Relaxed surfaces of Ba2Al2Be2O7 (P312)

Miller indices refer to the conventional cell with roughly a = 5.0 Å, c = 8.5 Å. A slab's termination, or an adsorbate's site, needn't be the most stable one. Unless it was free, the lattice is the bulk crystal's, which may come from another functional.

A (0001) slab with F added as an adsorbate (4 Al, 4 Ba, 4 Be, 1 F and 14 O atoms, net moment 1 μB), relaxed in r2SCAN with the first 15 atoms held:
27
Lattice="5.1348 0 0 0 8.8937 0 0 0 24.0313" pbc="T T F"
Ba 4.845 0.016 7.022
O 3.649 6.609 8.118
O 0.836 1.86 8.32
Be 2.374 1.765 8.542
Be 5.06 6.152 8.505
O 2.988 0.335 8.596
O 0.854 7.423 8.562
O 3.301 2.944 8.699
O 0.443 4.804 8.903
Al 5.002 3.173 9.014
Al 2.526 7.562 9.01
Ba 0 0 10.766
O 0 2.965 10.766
Ba 2.567 4.447 10.766
O 2.567 7.411 10.766
Al 5.13 3.161 12.502
Al 2.58 7.583 12.519
O 2.07 0.348 12.664
O 4.457 4.78 12.809
O 4.285 7.281 12.919
Be 2.534 1.741 13.049
O 1.637 3.016 13.055
O 1.633 6.272 13.142
O 4.002 2.118 13.302
Be 0.094 6.091 13.451
Ba 2.683 4.686 14.719
F 0.006 5.706 15.065

A (0001) slab with F added as an adsorbate (4 Al, 4 Ba, 4 Be, 1 F and 14 O atoms, net moment 1 μB), relaxed in r2SCAN with the first 15 atoms held:
27
Lattice="5.1348 0 0 0 8.8937 0 0 0 24.0313" pbc="T T F"
Ba 4.845 0.016 7.022
O 3.649 6.609 8.118
O 0.836 1.86 8.32
Be 2.374 1.765 8.542
Be 5.06 6.152 8.505
O 2.988 0.335 8.596
O 0.854 7.423 8.562
O 3.301 2.944 8.699
O 0.443 4.804 8.903
Al 5.002 3.173 9.014
Al 2.526 7.562 9.01
Ba 0 0 10.766
O 0 2.965 10.766
Ba 2.567 4.447 10.766
O 2.567 7.411 10.766
Al 0.028 3.17 12.511
Al 2.612 7.584 12.522
O 2.071 0.351 12.639
O 4.495 4.775 12.779
O 4.315 7.35 12.856
Be 2.538 1.734 13.022
O 1.683 3.014 13.017
Be 0.093 6.136 13.094
O 4.025 2.069 13.248
O 1.625 6.291 13.152
Ba 2.663 4.668 14.862
F 0.098 4.919 15.476

A (0001) slab with F added as an adsorbate (4 Al, 4 Ba, 4 Be, 1 F and 14 O atoms, net moment 1 μB), relaxed in r2SCAN with the first 15 atoms held:
27
Lattice="5.1348 0 0 0 8.8937 0 0 0 24.0313" pbc="T T F"
Ba 4.845 0.016 7.022
O 3.649 6.609 8.118
O 0.836 1.86 8.32
Be 2.374 1.765 8.542
Be 5.06 6.152 8.505
O 2.988 0.335 8.596
O 0.854 7.423 8.562
O 3.301 2.944 8.699
O 0.443 4.804 8.903
Al 5.002 3.173 9.014
Al 2.526 7.562 9.01
Ba 0 0 10.766
O 0 2.965 10.766
Ba 2.567 4.447 10.766
O 2.567 7.411 10.766
Al 0.15 2.934 12.509
Al 2.705 7.388 12.521
O 4.39 7.048 12.724
O 2.14 0.129 12.844
O 1.867 2.806 12.82
O 4.258 1.577 12.966
Be 0.17 5.901 13.043
O 1.712 6.064 13.106
O 4.755 4.439 13.294
Be 2.7 1.5 13.419
Ba 2.613 4.261 14.683
F 2.657 1.757 14.992

A (0001) slab with F added as an adsorbate (4 Al, 4 Ba, 4 Be, 1 F and 14 O atoms, net moment 1 μB), relaxed in r2SCAN with the first 15 atoms held:
27
Lattice="5.1348 0 0 0 8.8937 0 0 0 24.0313" pbc="T T F"
Ba 4.845 0.016 7.022
O 3.649 6.609 8.118
O 0.836 1.86 8.32
Be 2.374 1.765 8.542
Be 5.06 6.152 8.505
O 2.988 0.335 8.596
O 0.854 7.423 8.562
O 3.301 2.944 8.699
O 0.443 4.804 8.903
Al 5.002 3.173 9.014
Al 2.526 7.562 9.01
Ba 0 0 10.766
O 0 2.965 10.766
Ba 2.567 4.447 10.766
O 2.567 7.411 10.766
O 4.298 6.858 12.318
Al 0.017 2.836 12.525
O 1.913 0.03 12.635
O 1.555 5.855 12.737
Al 2.617 7.305 12.698
Be 0.041 5.717 12.776
Be 2.591 1.396 12.89
O 4.097 1.519 12.877
O 1.709 2.68 13
O 4.592 4.359 13.274
F 2.878 7.078 14.497
Ba 2.451 4.504 14.603

A (0001) slab (4 Al, 4 Ba, 4 Be and 14 O atoms), relaxed in r2SCAN with the first 15 atoms held:
26
Lattice="5.1348 0 0 0 8.8937 0 0 0 24.0313" pbc="T T F"
Ba 4.845 0.016 7.022
O 3.649 6.609 8.118
O 0.836 1.86 8.32
Be 2.374 1.765 8.542
Be 5.06 6.152 8.505
O 2.988 0.335 8.596
O 0.854 7.423 8.562
O 3.301 2.944 8.699
O 0.443 4.804 8.903
Al 5.002 3.173 9.014
Al 2.526 7.562 9.01
Ba 0 0 10.766
O 0 2.965 10.766
Ba 2.567 4.447 10.766
O 2.567 7.411 10.766
Al 0.038 3.107 12.52
Al 2.694 7.616 12.518
O 2.107 0.349 12.64
O 4.392 7.383 12.84
O 4.711 4.772 12.94
Be 2.634 1.698 13.025
O 1.708 2.969 12.974
Be 0.187 6.204 12.993
O 1.727 6.297 13.207
O 4.049 2.147 13.401
Ba 2.851 4.454 14.51

A (0001) slab (4 Al, 4 Ba, 4 Be and 14 O atoms), relaxed in HSE06+D4 with the first 15 atoms held:
26
Lattice="5.1348 0 0 0 8.8937 0 0 0 24.0313" pbc="T T F"
Ba 4.845 0.016 7.022
O 3.649 6.609 8.118
O 0.836 1.86 8.32
Be 2.374 1.765 8.542
Be 5.06 6.152 8.505
O 2.988 0.335 8.596
O 0.854 7.423 8.562
O 3.301 2.944 8.699
O 0.443 4.804 8.903
Al 5.002 3.173 9.014
Al 2.526 7.562 9.01
Ba 0 0 10.766
O 0 2.965 10.766
Ba 2.567 4.447 10.766
O 2.567 7.411 10.766
Al 0.045 3.127 12.51
Al 2.709 7.627 12.506
O 2.148 0.366 12.616
O 4.414 7.394 12.802
O 1.716 2.98 12.949
O 4.724 4.793 12.92
Be 2.648 1.715 13.012
Be 0.205 6.22 12.972
O 1.739 6.316 13.201
O 4.048 2.192 13.407
Ba 2.868 4.463 14.472

A (0001) slab with F added as an adsorbate (4 Al, 4 Ba, 4 Be, 1 F and 14 O atoms, net moment 1 μB), relaxed in HSE06+D4 with the first 15 atoms held:
27
Lattice="5.1348 0 0 0 8.8937 0 0 0 24.0313" pbc="T T F"
Ba 4.845 0.016 7.022
O 3.649 6.609 8.118
O 0.836 1.86 8.32
Be 2.374 1.765 8.542
Be 5.06 6.152 8.505
O 2.988 0.335 8.596
O 0.854 7.423 8.562
O 3.301 2.944 8.699
O 0.443 4.804 8.903
Al 5.002 3.173 9.014
Al 2.526 7.562 9.01
Ba 0 0 10.766
O 0 2.965 10.766
Ba 2.567 4.447 10.766
O 2.567 7.411 10.766
Al 5.093 3.152 12.496
Al 2.526 7.584 12.512
O 2.023 0.326 12.656
O 4.483 4.828 12.744
Be 2.52 1.727 13.019
O 1.604 2.995 13.032
O 4.276 7.232 12.953
O 1.658 6.25 13.161
O 3.973 2.099 13.259
Be 0.154 5.988 13.482
Ba 2.76 4.535 14.653
F 0.043 5.615 15.051
